Relaxed structures: Pna21 LiB3O5(100) on P3221 SiO2(10-10)

2 cells of LiB3O5(100) on 3 of SiO2(10-10), with [001] along [0001]; the film is strained by +4.2% and −0.2% in the plane and −2.4% along its normal. The learned potential PET-MAD placed the film on the substrate, for up to three pairs of terminations. DFT then relaxed up to 6 Å on each side of the interface, with the rest of the substrate held and the rest of the film rigid, and the same atoms of each slab alone.

The interface (60 B, 20 Li, 190 O and 45 Si atoms), relaxed in r2SCAN+rVV10:
315
Lattice="0 5.3827 0 -14.622 0 0 0 0 56" pbc="T T F"
O -10.149 4.505 7.025
O -5.275 4.505 7.025
O -0.401 4.505 7.025
Si -9.779 3.753 8.276
Si -4.905 3.753 8.276
Si -0.031 3.753 8.276
O -10.487 2.419 8.818
O -5.613 2.419 8.818
O -0.739 2.419 8.818
O -13.547 4.196 9.372
O -8.673 4.196 9.372
O -3.799 4.196 9.372
O -12.494 1.178 9.962
O -7.62 1.178 9.962
O -2.746 1.178 9.962
Si -11.027 1.794 10.208
Si -6.153 1.794 10.208
Si -1.279 1.794 10.208
Si -13.462 5.38 10.484
Si -8.588 5.38 10.484
Si -3.714 5.38 10.484
O -10.067 0.599 10.714
O -5.193 0.599 10.714
O -0.319 0.599 10.714
O -11.06 2.972 11.31
O -6.186 2.972 11.31
O -1.312 2.972 11.31
O -12.926 4.76 11.867
O -8.052 4.76 11.867
O -3.178 4.76 11.867
Si -12.003 3.579 12.471
Si -7.129 3.579 12.471
Si -2.255 3.579 12.471
O -12.946 2.396 13.035
O -8.072 2.396 13.035
O -3.198 2.396 13.035
O -11.078 4.193 13.636
O -6.204 4.193 13.636
O -1.33 4.193 13.636
O -10.093 1.19 14.204
O -5.219 1.19 14.204
O -0.345 1.19 14.204
Si -13.49 1.794 14.43
Si -8.616 1.794 14.43
Si -3.742 1.794 14.43
Si -11.053 0 14.73
Si -6.179 0 14.73
Si -1.305 0 14.73
O -12.53 0.604 14.956
O -7.656 0.604 14.956
O -2.782 0.604 14.956
O -13.515 2.984 15.524
O -8.641 2.984 15.524
O -3.767 2.984 15.524
O -10.51 4.779 16.122
O -5.636 4.779 16.122
O -0.762 4.779 16.122
Si -14.449 3.588 16.69
Si -9.575 3.588 16.69
Si -4.701 3.588 16.69
O -10.51 2.398 17.259
O -5.636 2.398 17.259
O -0.762 2.398 17.259
O -13.515 4.193 17.857
O -8.641 4.193 17.857
O -3.767 4.193 17.857
O -12.53 1.19 18.425
O -7.656 1.19 18.425
O -2.782 1.19 18.425
Si -11.053 1.794 18.651
Si -6.179 1.794 18.651
Si -1.305 1.794 18.651
Si -13.49 0 18.951
Si -8.616 0 18.951
Si -3.742 0 18.951
O -10.093 0.604 19.177
O -5.219 0.604 19.177
O -0.345 0.604 19.177
O -11.078 2.984 19.745
O -6.204 2.984 19.745
O -1.33 2.984 19.745
O -12.947 4.779 20.343
O -8.073 4.779 20.343
O -3.199 4.779 20.343
Si -12.012 3.588 20.911
Si -7.138 3.588 20.911
Si -2.264 3.588 20.911
O -12.947 2.398 21.48
O -8.073 2.398 21.48
O -3.199 2.398 21.48
O -11.078 4.193 22.078
O -6.204 4.193 22.078
O -1.33 4.193 22.078
O -10.093 1.19 22.646
O -5.219 1.19 22.646
O -0.345 1.19 22.646
Si -13.49 1.794 22.872
Si -8.616 1.794 22.872
Si -3.742 1.794 22.872
Si -11.058 0.01 23.151
Si -6.169 5.38 23.175
Si -1.301 5.377 23.183
O -12.535 0.595 23.375
O -7.651 0.605 23.398
O -2.778 0.607 23.405
O -3.772 3.002 23.911
O -13.531 2.937 24.033
O -8.646 2.959 24.014
O -10.465 4.845 24.533
O -0.752 4.746 24.568
O -5.603 4.792 24.564
Si -9.561 3.668 25.142
Si -4.592 3.656 25.122
Si -14.545 3.497 25.174
O -0.894 2.252 25.611
O -10.601 2.557 25.711
O -5.475 2.541 25.879
O -3.439 4.242 26.073
O -8.642 4.385 26.274
O -12.184 0.506 26.519
O -13.759 3.99 26.506
Si -11.146 1.656 26.919
O -7.411 1.28 27.054
Si -1.183 1.796 27.142
Si -5.867 1.744 27.223
Si -8.507 0.17 27.389
O -5.053 0.378 27.366
O -2.491 0.887 27.398
Si -3.6 5.085 27.442
Si -13.345 5.235 27.452
O -14.554 0.899 27.7
O -9.854 1.028 27.659
O -12.017 2.474 28.034
O -1.188 3.176 27.972
O -5.703 2.629 28.545
O -10.309 3.951 28.583
O -3.652 4.064 28.686
O -8.159 4.794 28.825
B -11.302 3.101 28.99
O -12.764 4.925 28.99
B -9.135 3.957 29.249
B -1.441 3.532 29.296
B -4.704 3.355 29.377
Li -0.483 0.969 29.677
O -1.19 4.71 29.811
O -1.77 2.401 30.082
O -5.63 4.278 30.068
B -12.584 0.152 30.25
Li -6.952 2.953 30.151
O -11.25 2.581 30.258
O -8.915 3.053 30.282
O -4.161 2.414 30.365
O -13.525 1.052 30.72
B -2.908 2.123 30.79
B -10.023 2.365 30.815
O -11.512 5.246 31.03
B -5.324 5.093 31.073
O -6.312 0.656 31.419
Li -1.798 5.095 31.444
O -9.878 1.46 31.809
O -4.173 5.04 31.759
B -13.31 1.807 31.903
O -2.678 1.423 31.953
Li -8.182 0.601 32.097
B -11.138 0.647 32.209
O -14.235 2.723 32.203
O -6.895 2.689 32.25
B -5.943 1.705 32.254
B -3.736 0.724 32.653
O -12.178 1.571 32.657
O -4.836 1.663 33.025
O -8.56 4.269 32.969
O -1.258 4.281 33.023
B -0.148 3.34 33.385
B -7.458 3.367 33.406
O -10.753 5.174 33.356
B -9.778 4.256 33.585
O -3.224 0.057 33.846
B -2.369 4.362 33.796
O -6.402 4.17 34.045
O -13.703 4.153 34.061
O -7.935 2.334 34.329
O -0.624 2.334 34.329
Li -12.075 3.068 34.337
Li -4.764 3.068 34.337
O -10.102 3.276 34.543
O -2.791 3.276 34.543
B -9.132 2.351 34.948
B -1.821 2.351 34.948
B -14.027 5.018 35.06
B -6.716 5.018 35.06
O -13.052 0.539 35.494
O -5.741 0.539 35.494
O -7.928 5.057 35.649
O -0.617 5.057 35.649
Li -11.086 0.4 35.677
Li -3.775 0.4 35.677
O -9.449 1.505 35.975
O -2.138 1.505 35.975
B -13.446 1.622 36.283
B -6.135 1.622 36.283
O -12.556 2.664 36.279
O -5.245 2.664 36.279
B -8.377 0.687 36.6
B -1.066 0.687 36.6
O -14.597 1.613 37.004
O -7.286 1.613 37.004
O -10.942 4.304 37.047
O -3.631 4.304 37.047
B -12.034 3.378 37.453
B -4.723 3.378 37.453
B -9.792 4.314 37.768
B -2.48 4.314 37.768
O -8.902 5.355 37.773
O -1.591 5.355 37.773
O -13.105 4.198 38.075
O -5.794 4.198 38.075
O -11.582 2.368 38.406
O -4.271 2.368 38.406
Li -7.431 3.088 38.374
Li -0.12 3.088 38.374
O -9.395 3.231 38.558
O -2.084 3.231 38.558
B -10.37 2.328 38.994
B -3.059 2.328 38.994
B -12.788 5.044 39.102
B -5.477 5.044 39.102
O -13.759 0.586 39.508
O -6.448 0.586 39.508
Li -8.421 0.375 39.714
Li -1.111 0.375 39.714
O -11.59 5.028 39.72
O -4.279 5.028 39.72
O -10.064 1.475 40.018
O -2.753 1.475 40.018
B -13.383 1.654 40.318
B -6.072 1.654 40.318
O -14.277 2.694 40.31
O -6.966 2.694 40.31
B -11.149 0.676 40.657
B -3.838 0.676 40.657
O -12.243 1.608 41.058
O -4.932 1.608 41.058
O -8.585 4.301 41.103
O -1.274 4.301 41.103
B -7.492 3.367 41.501
B -0.18 3.367 41.501
O -10.623 0.001 41.846
O -3.312 0.001 41.846
B -9.728 4.346 41.841
B -2.417 4.346 41.841
O -13.719 4.166 42.143
O -6.408 4.166 42.143
O -7.935 2.334 42.435
O -0.624 2.334 42.435
Li -12.075 3.068 42.444
Li -4.764 3.068 42.444
O -10.102 3.276 42.65
O -2.791 3.276 42.65
B -9.132 2.351 43.055
B -1.821 2.351 43.055
B -14.027 5.018 43.166
B -6.716 5.018 43.166
O -13.052 0.539 43.6
O -5.741 0.539 43.6
Li -11.086 0.4 43.784
Li -3.775 0.4 43.784
O -7.928 5.057 43.755
O -0.617 5.057 43.755
O -9.449 1.505 44.082
O -2.138 1.505 44.082
B -13.436 1.619 44.394
B -6.125 1.619 44.394
O -12.544 2.661 44.359
O -5.234 2.661 44.359
B -8.374 0.69 44.701
B -1.063 0.69 44.701
O -14.579 1.592 45.124
O -7.268 1.592 45.124
O -10.939 4.277 45.193
O -3.628 4.277 45.193
B -11.98 3.272 45.558
B -4.669 3.272 45.558
O -8.919 0.03 45.886
O -1.608 0.03 45.886
B -9.789 4.36 45.917
B -2.478 4.36 45.917
O -13.057 3.918 46.334
O -5.746 3.918 46.334
O -11.431 2.208 46.379
O -4.12 2.208 46.379
Li -7.427 2.966 46.702
Li -0.116 2.966 46.702
O -9.388 3.334 46.784
O -2.077 3.334 46.784
B -10.307 2.354 47.095
B -2.996 2.354 47.095
B -12.811 4.681 47.421
B -5.5 4.681 47.421
Li -8.369 0.615 47.745
Li -1.058 0.615 47.745
O -11.512 4.979 47.822
O -4.201 4.979 47.822
O -13.852 5.294 48.057
O -6.541 5.294 48.057
O -10.105 1.475 48.15
O -2.794 1.475 48.15
O -14.584 2.1 48.328
O -7.273 2.1 48.328
B -11.331 0.84 48.382
B -4.019 0.84 48.382
B -13.624 1.257 48.525
B -6.313 1.257 48.525
O -12.328 1.512 48.999
O -5.017 1.512 48.999

The strained slab of Pna21 LiB3O5(100) alone (60 B, 20 Li and 100 O atoms), relaxed in r2SCAN+rVV10:
180
Lattice="0 5.3827 0 -14.622 0 0 0 0 33.6" pbc="T T F"
O -10.829 4.238 6.872
O -3.518 4.238 6.872
B -9.533 3.973 7.336
B -2.222 3.974 7.336
B -11.827 3.552 7.473
B -4.516 3.552 7.473
O -8.564 4.812 7.525
O -1.252 4.812 7.525
O -13.053 4.185 7.708
O -5.741 4.185 7.708
O -9.307 2.623 7.797
O -1.997 2.623 7.796
O -11.65 2.3 8.018
O -4.338 2.3 8.017
Li -7.478 3.307 8.082
Li -0.167 3.307 8.082
B -10.351 2.007 8.425
B -3.04 2.007 8.424
B -12.858 5.062 8.762
B -5.547 5.062 8.762
O -13.78 0.66 9.066
O -6.468 0.66 9.066
Li -8.431 0.291 9.16
Li -1.12 0.291 9.16
O -2.8 1.25 9.518
O -10.11 1.251 9.519
O -11.736 4.921 9.486
O -4.425 4.921 9.486
B -13.383 1.691 9.93
B -6.072 1.691 9.93
O -14.258 2.742 9.953
O -6.947 2.741 9.953
B -11.188 0.612 10.301
B -3.878 0.612 10.301
O -12.236 1.613 10.662
O -4.925 1.614 10.662
O -8.592 4.301 10.732
O -1.281 4.301 10.731
B -7.496 3.382 11.148
B -0.185 3.382 11.148
O -10.618 0.019 11.501
O -3.306 0.018 11.501
B -9.729 4.355 11.478
B -2.417 4.354 11.478
O -13.729 4.173 11.794
O -6.418 4.173 11.794
O -7.948 2.345 12.073
O -0.637 2.345 12.073
Li -12.088 3.079 12.082
Li -4.777 3.079 12.082
O -10.115 3.287 12.288
O -2.804 3.287 12.288
B -9.145 2.362 12.693
B -1.834 2.362 12.693
B -14.04 5.029 12.805
B -6.729 5.029 12.805
O -13.065 0.55 13.238
O -5.754 0.55 13.238
Li -11.099 0.411 13.422
Li -3.788 0.411 13.422
O -7.941 5.068 13.393
O -0.63 5.068 13.393
O -9.462 1.516 13.72
O -2.151 1.516 13.72
B -13.459 1.633 14.028
B -6.148 1.633 14.028
O -12.569 2.675 14.024
O -5.258 2.675 14.024
B -8.39 0.698 14.344
B -1.079 0.698 14.344
O -14.61 1.624 14.748
O -7.299 1.624 14.748
O -10.955 4.315 14.792
O -3.644 4.315 14.792
B -12.047 3.389 15.197
B -4.736 3.389 15.197
B -9.805 4.325 15.513
B -2.494 4.325 15.513
O -8.915 5.367 15.518
O -1.604 5.367 15.518
O -13.118 4.209 15.82
O -5.807 4.209 15.82
Li -7.444 3.099 16.119
Li -0.133 3.099 16.119
O -11.595 2.379 16.15
O -4.284 2.379 16.15
O -9.408 3.242 16.302
O -2.097 3.242 16.302
B -10.383 2.339 16.739
B -3.072 2.339 16.739
B -12.801 5.055 16.847
B -5.49 5.055 16.847
O -13.772 0.597 17.252
O -6.461 0.597 17.252
Li -8.435 0.386 17.459
Li -1.124 0.386 17.459
O -11.603 5.039 17.465
O -4.292 5.039 17.465
O -10.077 1.486 17.762
O -2.766 1.486 17.762
B -13.396 1.665 18.062
B -6.085 1.665 18.062
O -14.29 2.705 18.055
O -6.979 2.705 18.055
B -11.162 0.687 18.402
B -3.851 0.687 18.402
O -12.256 1.619 18.803
O -4.945 1.619 18.803
O -8.599 4.312 18.847
O -1.288 4.312 18.847
B -7.505 3.378 19.245
B -0.194 3.378 19.245
O -10.636 0.012 19.591
O -3.325 0.012 19.591
B -9.741 4.357 19.585
B -2.43 4.357 19.585
O -13.732 4.177 19.888
O -6.421 4.177 19.888
O -7.948 2.345 20.18
O -0.637 2.345 20.18
Li -12.088 3.079 20.188
Li -4.777 3.079 20.188
O -10.115 3.287 20.394
O -2.804 3.287 20.394
B -9.145 2.362 20.799
B -1.834 2.362 20.799
B -14.04 5.029 20.911
B -6.729 5.029 20.911
O -13.065 0.55 21.345
O -5.754 0.55 21.345
Li -11.099 0.411 21.528
Li -3.788 0.411 21.528
O -7.941 5.068 21.5
O -0.63 5.068 21.5
O -9.462 1.516 21.826
O -2.151 1.516 21.826
B -13.449 1.63 22.138
B -6.138 1.63 22.138
O -12.558 2.672 22.104
O -5.247 2.672 22.104
B -8.387 0.701 22.446
B -1.076 0.701 22.446
O -14.592 1.603 22.869
O -7.281 1.603 22.869
O -10.952 4.288 22.938
O -3.641 4.288 22.938
B -11.993 3.283 23.302
B -4.682 3.283 23.302
O -8.932 0.041 23.631
O -1.621 0.041 23.631
B -9.802 4.371 23.662
B -2.491 4.371 23.662
O -11.444 2.219 24.124
O -4.133 2.219 24.124
O -13.07 3.929 24.078
O -5.759 3.929 24.078
Li -7.44 2.976 24.446
Li -0.129 2.976 24.446
O -9.401 3.345 24.528
O -2.09 3.345 24.528
B -10.32 2.365 24.84
B -3.009 2.365 24.84
B -12.824 4.692 25.166
B -5.513 4.692 25.166
Li -8.382 0.626 25.49
Li -1.071 0.626 25.49
O -11.525 4.99 25.567
O -4.214 4.99 25.567
O -13.865 5.305 25.802
O -6.554 5.305 25.802
O -10.118 1.486 25.895
O -2.807 1.486 25.895
B -11.344 0.851 26.127
B -4.033 0.851 26.127
O -14.597 2.111 26.072
O -7.286 2.111 26.072
B -13.637 1.268 26.27
B -6.326 1.268 26.27
O -12.341 1.523 26.744
O -5.03 1.523 26.744

The interface (60 B, 20 Li, 190 O and 45 Si atoms), relaxed in r2SCAN+rVV10:
315
Lattice="0 5.3827 0 -14.622 0 0 0 0 57.6" pbc="T T F"
O -10.149 4.505 6.701
O -5.275 4.505 6.701
O -0.401 4.505 6.701
Si -9.779 3.753 7.952
Si -4.905 3.753 7.952
Si -0.031 3.753 7.952
O -10.487 2.419 8.494
O -5.613 2.419 8.494
O -0.739 2.419 8.494
O -13.547 4.196 9.048
O -8.673 4.196 9.048
O -3.799 4.196 9.048
O -12.494 1.178 9.638
O -7.62 1.178 9.638
O -2.746 1.178 9.638
Si -11.027 1.794 9.884
Si -6.153 1.794 9.884
Si -1.279 1.794 9.884
Si -13.462 5.38 10.16
Si -8.588 5.38 10.16
Si -3.714 5.38 10.16
O -10.067 0.599 10.39
O -5.193 0.599 10.39
O -0.319 0.599 10.39
O -11.06 2.972 10.986
O -6.186 2.972 10.986
O -1.312 2.972 10.986
O -12.926 4.76 11.543
O -8.052 4.76 11.543
O -3.178 4.76 11.543
Si -12.003 3.579 12.146
Si -7.129 3.579 12.146
Si -2.255 3.579 12.146
O -12.946 2.396 12.711
O -8.072 2.396 12.711
O -3.198 2.396 12.711
O -11.078 4.193 13.311
O -6.204 4.193 13.311
O -1.33 4.193 13.311
O -10.093 1.19 13.88
O -5.219 1.19 13.88
O -0.345 1.19 13.88
Si -13.49 1.794 14.105
Si -8.616 1.794 14.105
Si -3.742 1.794 14.105
Si -11.053 0 14.405
Si -6.179 0 14.405
Si -1.305 0 14.405
O -12.53 0.604 14.631
O -7.656 0.604 14.631
O -2.782 0.604 14.631
O -13.515 2.984 15.2
O -8.641 2.984 15.2
O -3.767 2.984 15.2
O -10.51 4.779 15.798
O -5.636 4.779 15.798
O -0.762 4.779 15.798
Si -14.449 3.588 16.366
Si -9.575 3.588 16.366
Si -4.701 3.588 16.366
O -10.51 2.398 16.934
O -5.636 2.398 16.934
O -0.762 2.398 16.934
O -13.515 4.193 17.532
O -8.641 4.193 17.532
O -3.767 4.193 17.532
O -12.53 1.19 18.101
O -7.656 1.19 18.101
O -2.782 1.19 18.101
Si -11.053 1.794 18.326
Si -6.179 1.794 18.326
Si -1.305 1.794 18.326
Si -13.49 0 18.626
Si -8.616 0 18.626
Si -3.742 0 18.626
O -10.093 0.604 18.852
O -5.219 0.604 18.852
O -0.345 0.604 18.852
O -11.078 2.984 19.421
O -6.204 2.984 19.421
O -1.33 2.984 19.421
O -12.947 4.779 20.019
O -8.073 4.779 20.019
O -3.199 4.779 20.019
Si -12.012 3.588 20.587
Si -7.138 3.588 20.587
Si -2.264 3.588 20.587
O -12.947 2.398 21.155
O -8.073 2.398 21.155
O -3.199 2.398 21.155
O -11.078 4.193 21.753
O -6.204 4.193 21.753
O -1.33 4.193 21.753
O -10.093 1.19 22.322
O -5.219 1.19 22.322
O -0.345 1.19 22.322
Si -13.49 1.794 22.547
Si -8.616 1.794 22.547
Si -3.742 1.794 22.547
Si -11.064 0.003 22.834
Si -6.175 5.38 22.854
Si -1.301 5.371 22.861
O -12.531 0.599 23.068
O -7.664 0.611 23.1
O -2.774 0.609 23.074
O -3.795 2.991 23.623
O -8.566 3.055 23.571
O -13.508 2.957 23.684
O -0.764 4.73 24.238
O -10.52 4.769 24.232
O -5.681 4.751 24.243
Si -9.504 3.628 24.728
Si -4.708 3.586 24.818
Si -14.398 3.616 24.878
O -10.232 2.325 25.328
O -5.593 2.396 25.453
O -0.583 2.437 25.623
O -3.727 4.231 25.897
O -13.436 4.388 25.929
O -8.583 4.359 25.877
O -12.375 1.355 26.463
O -2.456 0.921 26.633
Si -8.649 0.302 26.714
O -7.424 1.207 26.832
Si -10.956 2.021 26.759
Si -1.173 1.81 27.006
Si -5.94 2.005 27.011
Si -13.243 0.125 27.077
Si -3.617 5.297 27.106
O -5.019 0.699 27.37
O -9.99 0.799 27.364
O -0.024 0.772 27.613
O -10.867 3.368 27.585
O -1.548 2.97 28.028
O -6.119 3.204 27.981
O -12.538 4.905 28.395
O -3.385 4.502 28.481
B -11.563 3.859 28.776
B -2.616 3.341 28.936
Li -5.377 4.536 28.998
O -3.56 2.236 29.213
O -12.325 2.774 29.365
O -10.547 4.361 29.738
Li -13.963 5.265 29.675
O -1.968 3.767 30.19
B -3.928 1.756 30.411
B -11.932 2.081 30.44
O -5.012 0.949 30.616
O -12.686 1.006 30.785
B -10.148 3.666 30.815
O -10.777 2.447 31.175
B -2.238 3.185 31.347
O -6.866 4.981 31.312
O -3.113 2.12 31.539
O -14.228 4.847 31.605
O -9.116 4.1 31.651
B -5.714 0.422 31.783
B -8.101 5.044 31.831
B -13.118 0.4 31.997
B -0.731 4.813 32.342
O -1.607 3.735 32.465
O -4.731 4.934 32.521
O -12.018 4.991 32.593
O -8.45 0.684 32.742
Li -10.447 0.917 32.705
O -6.188 1.458 32.733
Li -3.135 0.696 32.898
O -13.556 1.405 32.955
O -1.144 0.54 33.069
B -7.421 1.496 33.281
B -0.161 1.432 33.505
B -5.073 4.11 33.547
B -12.347 4.116 33.58
O -11.38 3.181 33.966
O -4.097 3.193 33.982
Li -9.404 3.426 34.191
O -13.565 4.099 34.167
O -6.263 4.132 34.182
Li -2.158 3.315 34.316
O -7.765 2.299 34.357
O -0.487 2.281 34.517
O -10.893 1.07 34.758
O -3.582 1.07 34.758
B -11.787 2.11 34.765
B -4.476 2.11 34.765
B -14.022 3.088 35.104
B -6.711 3.088 35.104
O -12.928 2.156 35.505
O -5.617 2.156 35.505
O -9.274 4.846 35.55
O -1.963 4.846 35.55
B -10.368 0.397 35.948
B -3.057 0.397 35.948
O -14.547 3.763 36.294
O -7.236 3.763 36.294
B -8.132 4.801 36.288
B -0.821 4.801 36.288
O -11.451 4.981 36.59
O -4.14 4.981 36.59
Li -13.095 0.696 36.891
Li -5.784 0.696 36.891
O -9.925 1.43 36.882
O -2.614 1.43 36.882
O -7.757 0.488 37.097
O -0.446 0.488 37.097
B -8.727 1.413 37.502
B -1.416 1.413 37.502
B -11.143 4.129 37.614
B -3.832 4.129 37.614
O -12.119 3.225 38.047
O -4.808 3.225 38.047
Li -14.085 3.365 38.231
Li -6.774 3.365 38.231
O -9.932 4.09 38.202
O -2.621 4.09 38.202
O -8.411 2.259 38.529
O -1.099 2.259 38.529
O -12.614 1.1 38.833
O -5.303 1.1 38.833
B -11.725 2.143 38.837
B -4.414 2.143 38.837
B -9.482 3.077 39.153
B -2.171 3.077 39.153
O -10.574 2.151 39.557
O -3.263 2.151 39.557
O -14.228 4.842 39.601
O -6.917 4.842 39.601
B -13.137 0.386 40.007
B -5.826 0.386 40.007
O -8.957 3.791 40.327
O -1.646 3.791 40.327
B -8.068 4.833 40.322
B -0.757 4.833 40.322
O -12.066 4.949 40.629
O -4.755 4.949 40.629
Li -10.428 0.676 40.928
Li -3.117 0.676 40.928
O -13.588 1.396 40.959
O -6.277 1.396 40.959
O -8.464 0.533 41.112
O -1.153 0.533 41.112
B -7.489 1.436 41.548
B -0.178 1.436 41.548
B -12.382 4.103 41.656
B -5.071 4.103 41.656
O -11.412 3.179 42.061
O -4.101 3.179 42.061
Li -9.438 3.389 42.268
Li -2.127 3.389 42.268
O -13.58 4.119 42.274
O -6.269 4.119 42.274
O -7.796 2.289 42.572
O -0.484 2.289 42.572
O -10.893 1.07 42.864
O -3.582 1.07 42.864
B -11.787 2.11 42.871
B -4.476 2.11 42.871
B -14.022 3.088 43.211
B -6.711 3.088 43.211
O -12.928 2.156 43.612
O -5.617 2.156 43.612
O -9.274 4.846 43.656
O -1.963 4.846 43.656
B -10.368 0.397 44.055
B -3.057 0.397 44.055
O -14.547 3.763 44.4
O -7.236 3.763 44.4
B -8.132 4.801 44.395
B -0.821 4.801 44.395
O -11.435 4.994 44.735
O -4.124 4.994 44.735
Li -13.068 0.706 44.972
Li -5.757 0.706 44.972
O -9.905 1.426 44.975
O -2.595 1.426 44.975
O -7.731 0.499 45.172
O -0.42 0.499 45.172
B -8.704 1.42 45.582
B -1.394 1.42 45.582
B -11.104 4.16 45.771
B -3.793 4.16 45.771
O -12.117 3.309 46.251
O -4.806 3.309 46.251
Li -14.103 3.481 46.295
Li -6.792 3.481 46.295
O -9.876 4.104 46.318
O -2.565 4.104 46.318
O -8.366 2.262 46.595
O -1.055 2.262 46.595
O -12.65 1.166 47.004
O -5.339 1.166 47.004
B -11.717 2.22 47.029
B -4.406 2.22 47.029
B -9.438 3.062 47.265
B -2.127 3.062 47.265
O -10.543 2.17 47.643
O -3.232 2.17 47.643
O -14.278 4.972 47.707
O -6.967 4.972 47.707
B -13.558 0.763 47.965
B -6.247 0.763 47.965
O -8.868 3.668 48.453
O -1.557 3.668 48.453
B -7.949 4.627 48.645
B -0.638 4.627 48.645
O -13.762 1.496 49.07
O -6.451 1.496 49.07
O -7.977 5.244 49.866
O -0.666 5.244 49.866
B -7.471 1.197 50.037
B -0.16 1.197 50.037
Li -8.741 3.553 50.592
Li -1.429 3.553 50.592
O -7.927 2.035 50.889
O -0.616 2.035 50.889

The strained slab of Pna21 LiB3O5(100) alone (60 B, 20 Li and 100 O atoms), relaxed in r2SCAN+rVV10:
180
Lattice="0 5.3827 0 -14.622 0 0 0 0 35.84" pbc="T T F"
O -11.558 4.77 6.605
O -4.243 4.774 6.604
Li -12.415 0.896 6.873
Li -5.102 0.901 6.872
B -11.137 3.931 7.476
B -3.824 3.935 7.475
O -11.683 2.607 7.648
O -4.37 2.611 7.648
O -10.116 4.207 8.448
O -2.802 4.21 8.448
B -11.634 1.96 8.852
B -4.32 1.964 8.851
O -12.549 0.993 9.038
O -5.235 0.995 9.036
B -9.912 3.457 9.54
B -2.599 3.458 9.539
O -10.637 2.283 9.785
O -3.323 2.284 9.784
O -6.897 4.869 9.85
O -14.207 4.866 9.851
B -13.108 0.38 10.228
B -5.796 0.381 10.225
O -8.994 3.845 10.498
O -1.681 3.844 10.498
B -8.068 4.907 10.473
B -0.756 4.906 10.474
O -12.029 4.966 10.897
O -4.716 4.969 10.895
Li -10.454 0.809 11.189
Li -3.141 0.811 11.189
O -13.545 1.424 11.177
O -6.234 1.423 11.177
O -8.473 0.612 11.253
O -1.16 0.613 11.253
B -7.462 1.472 11.727
B -0.15 1.474 11.729
B -12.371 4.124 11.913
B -5.058 4.127 11.91
O -11.398 3.201 12.324
O -4.088 3.202 12.325
Li -9.426 3.411 12.529
Li -2.115 3.412 12.529
O -13.574 4.129 12.52
O -6.26 4.128 12.52
O -7.791 2.311 12.764
O -0.481 2.312 12.766
O -10.903 1.079 13.096
O -3.592 1.079 13.096
B -11.797 2.118 13.103
B -4.486 2.118 13.103
B -14.032 3.096 13.443
B -6.721 3.096 13.443
O -12.938 2.164 13.844
O -5.627 2.164 13.844
O -9.284 4.854 13.888
O -1.973 4.854 13.888
B -10.378 0.405 14.286
B -3.067 0.405 14.286
O -14.557 3.772 14.632
O -7.246 3.772 14.632
B -8.142 4.809 14.626
B -0.831 4.809 14.626
O -11.461 4.99 14.929
O -4.15 4.99 14.929
Li -13.105 0.705 15.229
Li -5.794 0.705 15.229
O -9.935 1.439 15.22
O -2.624 1.439 15.22
O -7.767 0.496 15.435
O -0.456 0.496 15.435
B -8.737 1.422 15.84
B -1.426 1.422 15.84
B -11.153 4.138 15.952
B -3.842 4.138 15.952
O -12.129 3.233 16.385
O -4.818 3.233 16.385
O -9.942 4.098 16.54
O -2.631 4.098 16.54
Li -14.095 3.373 16.569
Li -6.784 3.373 16.569
O -8.421 2.267 16.867
O -1.109 2.267 16.867
O -12.624 1.109 17.171
O -5.313 1.109 17.171
B -11.735 2.151 17.175
B -4.424 2.151 17.175
B -9.492 3.086 17.491
B -2.181 3.086 17.491
O -10.584 2.159 17.895
O -3.273 2.159 17.895
O -14.238 4.851 17.939
O -6.927 4.851 17.939
B -13.146 0.394 18.345
B -5.835 0.394 18.345
O -8.967 3.8 18.665
O -1.656 3.8 18.665
B -8.078 4.841 18.66
B -0.767 4.841 18.66
O -12.076 4.957 18.967
O -4.765 4.957 18.967
Li -10.438 0.685 19.266
Li -3.127 0.685 19.266
O -13.598 1.404 19.298
O -6.287 1.404 19.298
O -8.475 0.541 19.45
O -1.163 0.541 19.45
B -7.499 1.444 19.886
B -0.188 1.444 19.886
B -12.392 4.111 19.994
B -5.081 4.111 19.994
O -11.422 3.187 20.399
O -4.111 3.187 20.399
Li -9.448 3.398 20.606
Li -2.137 3.398 20.606
O -13.59 4.128 20.612
O -6.279 4.128 20.612
O -7.806 2.297 20.91
O -0.494 2.297 20.91
O -10.903 1.079 21.202
O -3.592 1.079 21.202
B -11.797 2.118 21.21
B -4.486 2.118 21.21
B -14.032 3.096 21.549
B -6.721 3.096 21.549
O -12.938 2.164 21.95
O -5.627 2.164 21.95
O -9.284 4.854 21.994
O -1.973 4.854 21.994
B -10.378 0.405 22.393
B -3.067 0.405 22.393
O -14.557 3.772 22.738
O -7.246 3.772 22.738
B -8.142 4.809 22.733
B -0.831 4.809 22.733
O -11.445 5.002 23.073
O -4.134 5.002 23.073
Li -13.078 0.714 23.311
Li -5.767 0.714 23.311
O -9.916 1.434 23.313
O -2.605 1.434 23.313
O -7.741 0.507 23.51
O -0.43 0.507 23.51
B -8.715 1.428 23.92
B -1.404 1.428 23.92
B -11.114 4.168 24.109
B -3.803 4.168 24.109
O -12.127 3.317 24.59
O -4.816 3.317 24.59
Li -14.113 3.49 24.633
Li -6.802 3.49 24.633
O -9.886 4.113 24.656
O -2.575 4.113 24.656
O -8.376 2.271 24.934
O -1.065 2.271 24.934
O -12.66 1.174 25.342
O -5.349 1.174 25.342
B -11.727 2.228 25.367
B -4.416 2.228 25.367
B -9.448 3.07 25.603
B -2.137 3.07 25.603
O -10.553 2.178 25.981
O -3.242 2.178 25.981
O -14.288 4.98 26.045
O -6.977 4.98 26.045
B -13.568 0.772 26.303
B -6.257 0.772 26.303
O -8.878 3.676 26.791
O -1.567 3.676 26.791
B -7.959 4.636 26.983
B -0.648 4.636 26.983
O -13.772 1.505 27.408
O -6.461 1.505 27.408
O -7.987 5.252 28.204
O -0.676 5.252 28.204
B -7.481 1.205 28.375
B -0.17 1.205 28.375
Li -8.751 3.562 28.93
Li -1.44 3.562 28.93
O -7.937 2.043 29.227
O -0.626 2.043 29.227
